Relaxed structures: Pm-3m CuAu3(111) on P63/mmc Ru(0001)

3 cells of CuAu3(111) on 13 of Ru(0001), with [11-2] along [7-5-20]; the film is strained by −0.6% and −0.6% in the plane and +1.1% along its normal. The learned potential PET-MAD placed the film on the substrate, for up to three pairs of terminations. DFT then relaxed up to 6 Å on each side of the interface, with the rest of the substrate held and the rest of the film rigid, and the same atoms of each slab alone.

The interface (45 Au, 15 Cu and 78 Ru atoms), relaxed in r2SCAN+rVV10:
138
Lattice="-2.6992 9.3502 0 -6.7479 -7.0126 0 0 0 35.84" pbc="T T F"
Ru -6.747 -5.455 6.747
Ru -5.397 -3.118 6.747
Ru -6.747 -0.78 6.747
Ru -4.048 -0.78 6.747
Ru -1.349 -0.78 6.747
Ru -8.097 1.557 6.747
Ru -5.397 1.557 6.747
Ru -2.698 1.557 6.747
Ru -6.747 3.895 6.747
Ru -4.048 3.895 6.747
Ru -1.349 3.895 6.747
Ru -5.397 6.232 6.747
Ru -2.698 6.232 6.747
Ru -6.748 -3.896 8.799
Ru -4.049 -3.896 8.799
Ru -8.097 -1.558 8.799
Ru -5.398 -1.558 8.799
Ru -2.699 -1.558 8.799
Ru -6.748 0.78 8.799
Ru -4.049 0.78 8.799
Ru -1.349 0.78 8.799
Ru -8.097 3.117 8.799
Ru -5.398 3.117 8.799
Ru -2.699 3.117 8.799
Ru -4.049 5.455 8.799
Ru -2.699 7.792 8.799
Ru -6.749 -5.455 10.951
Ru -5.399 -3.118 10.951
Ru -6.749 -0.78 10.951
Ru -4.049 -0.78 10.951
Ru -1.35 -0.78 10.951
Ru -8.098 1.557 10.951
Ru -5.399 1.557 10.951
Ru -2.7 1.557 10.951
Ru -6.749 3.895 10.951
Ru -4.049 3.895 10.951
Ru -1.35 3.895 10.951
Ru -5.399 6.232 10.951
Ru -2.7 6.232 10.951
Ru -6.747 -3.894 13.098
Ru -4.048 -3.892 13.109
Ru -5.394 -1.554 13.105
Ru -2.697 -1.551 13.114
Ru -8.091 -1.548 13.096
Ru -6.742 0.786 13.097
Ru -4.049 0.786 13.106
Ru -1.351 0.785 13.105
Ru -8.099 3.121 13.099
Ru -5.398 3.127 13.098
Ru -2.705 3.127 13.096
Ru -4.044 5.464 13.104
Ru -2.696 7.801 13.105
Ru -6.751 -5.48 15.222
Ru -5.396 -3.127 15.225
Ru -6.727 -0.773 15.223
Ru -4.052 -0.782 15.239
Ru -1.349 -0.779 15.238
Ru -8.085 1.548 15.226
Ru -5.4 1.567 15.225
Ru -2.706 1.559 15.226
Ru -6.757 3.883 15.224
Ru -4.069 3.907 15.222
Ru -1.351 3.893 15.207
Ru -5.395 6.229 15.239
Ru -2.694 6.234 15.226
Ru -6.767 -3.919 17.228
Ru -8.066 -1.565 17.232
Ru -2.707 3.149 17.228
Ru -4.052 -3.896 17.277
Ru -5.384 -1.592 17.293
Ru -2.702 -1.557 17.295
Ru -6.701 0.761 17.298
Ru -4.048 0.781 17.275
Ru -1.387 0.781 17.294
Ru -8.132 3.089 17.295
Ru -5.408 3.159 17.298
Ru -4.031 5.481 17.297
Ru -2.704 7.785 17.271
Cu -6.099 -0.71 19.621
Cu -0.265 0.906 19.63
Au -8.015 1.216 19.648
Cu -4.481 4.418 19.618
Au -3.99 -2.505 19.664
Au -2.869 0.003 19.668
Au -5.197 1.783 19.652
Au -7.085 3.954 19.653
Au -3.952 7.135 19.673
Au -6.541 -3.407 19.798
Au -2.375 2.65 19.788
Au -1.918 5.355 19.794
Au -6.042 -5.114 22.019
Cu -2.715 -1.577 22.013
Au -7.424 -0.366 22.013
Au -4.713 0.341 21.983
Cu -6.757 2.316 21.976
Au -4.096 3.083 22.012
Au -6.062 5.078 21.984
Au -2.748 8.549 21.984
Au -5.404 -2.361 22.098
Au -2.04 1.15 22.099
Cu -1.359 3.876 22.107
Au -3.374 5.83 22.105
Cu -4.955 -3.924 24.354
Au -6.979 -1.976 24.354
Au -4.28 -1.197 24.354
Au -1.581 -0.417 24.354
Au -6.305 0.751 24.354
Cu -3.605 1.531 24.354
Au -0.906 2.31 24.354
Au -8.329 2.699 24.354
Au -5.63 3.479 24.354
Au -2.931 4.258 24.354
Au -4.955 6.206 24.354
Cu -2.256 6.985 24.354
Au -6.521 -3.536 26.676
Au -3.837 -2.759 26.676
Cu -5.86 -0.805 26.703
Au -3.157 -0.02 26.676
Cu -0.462 0.753 26.703
Au -7.885 1.137 26.676
Au -5.172 1.918 26.676
Au -2.487 2.696 26.676
Au -7.206 3.876 26.676
Cu -4.51 4.649 26.703
Au -1.808 5.434 26.676
Au -3.822 7.373 26.676
Cu -2.702 -1.583 28.891
Cu -6.75 2.313 28.891
Cu -1.352 3.871 28.891
Au -6.087 -5.105 29.083
Au -5.412 -2.348 29.082
Au -7.41 -0.416 29.082
Au -4.737 0.35 29.083
Au -2.011 1.142 29.082
Au -4.062 3.106 29.082
Au -6.06 5.038 29.082
Au -3.388 5.804 29.083
Au -2.713 8.56 29.082

The strained slab of Pm-3m CuAu3(111) alone (45 Au and 15 Cu atoms), relaxed in r2SCAN+rVV10:
60
Lattice="-2.6992 9.3502 0 -6.7479 -7.0126 0 0 0 23.04" pbc="T T F"
Au -6.589 -3.527 6.846
Au -3.853 -2.74 6.846
Au -3.186 -0.046 6.846
Au -7.902 1.156 6.846
Au -5.24 1.927 6.846
Au -2.503 2.715 6.846
Au -7.234 3.85 6.846
Au -1.836 5.409 6.846
Au -3.89 7.381 6.846
Cu -5.89 -0.804 7.026
Cu -0.492 0.754 7.026
Cu -4.541 4.65 7.026
Au -6.099 -5.084 9.217
Au -5.429 -2.375 9.216
Cu -2.732 -1.584 9.2
Au -7.459 -0.416 9.216
Au -4.75 0.37 9.217
Au -2.061 1.143 9.216
Cu -6.781 2.312 9.2
Au -4.079 3.08 9.216
Cu -1.383 3.87 9.2
Au -6.109 5.039 9.216
Au -3.4 5.824 9.217
Au -2.73 8.534 9.216
Cu -4.972 -3.924 11.519
Au -6.996 -1.976 11.519
Au -4.297 -1.197 11.519
Au -1.598 -0.417 11.519
Au -6.322 0.751 11.519
Cu -3.622 1.531 11.519
Au -0.923 2.31 11.519
Au -8.346 2.699 11.519
Au -5.647 3.479 11.519
Au -2.948 4.258 11.519
Au -4.972 6.206 11.519
Cu -2.273 6.985 11.519
Au -6.538 -3.536 13.841
Au -3.853 -2.759 13.841
Au -3.174 -0.02 13.841
Au -7.902 1.137 13.841
Au -5.189 1.918 13.841
Au -2.504 2.696 13.841
Au -7.223 3.876 13.841
Au -1.824 5.434 13.841
Au -3.839 7.373 13.841
Cu -5.877 -0.805 13.867
Cu -0.478 0.754 13.867
Cu -4.527 4.649 13.867
Cu -2.718 -1.583 16.056
Cu -6.767 2.313 16.056
Cu -1.369 3.871 16.056
Au -6.104 -5.105 16.247
Au -5.429 -2.348 16.247
Au -7.427 -0.416 16.247
Au -4.754 0.35 16.247
Au -2.028 1.142 16.247
Au -4.079 3.106 16.247
Au -6.077 5.038 16.247
Au -3.405 5.804 16.247
Au -2.73 8.561 16.247
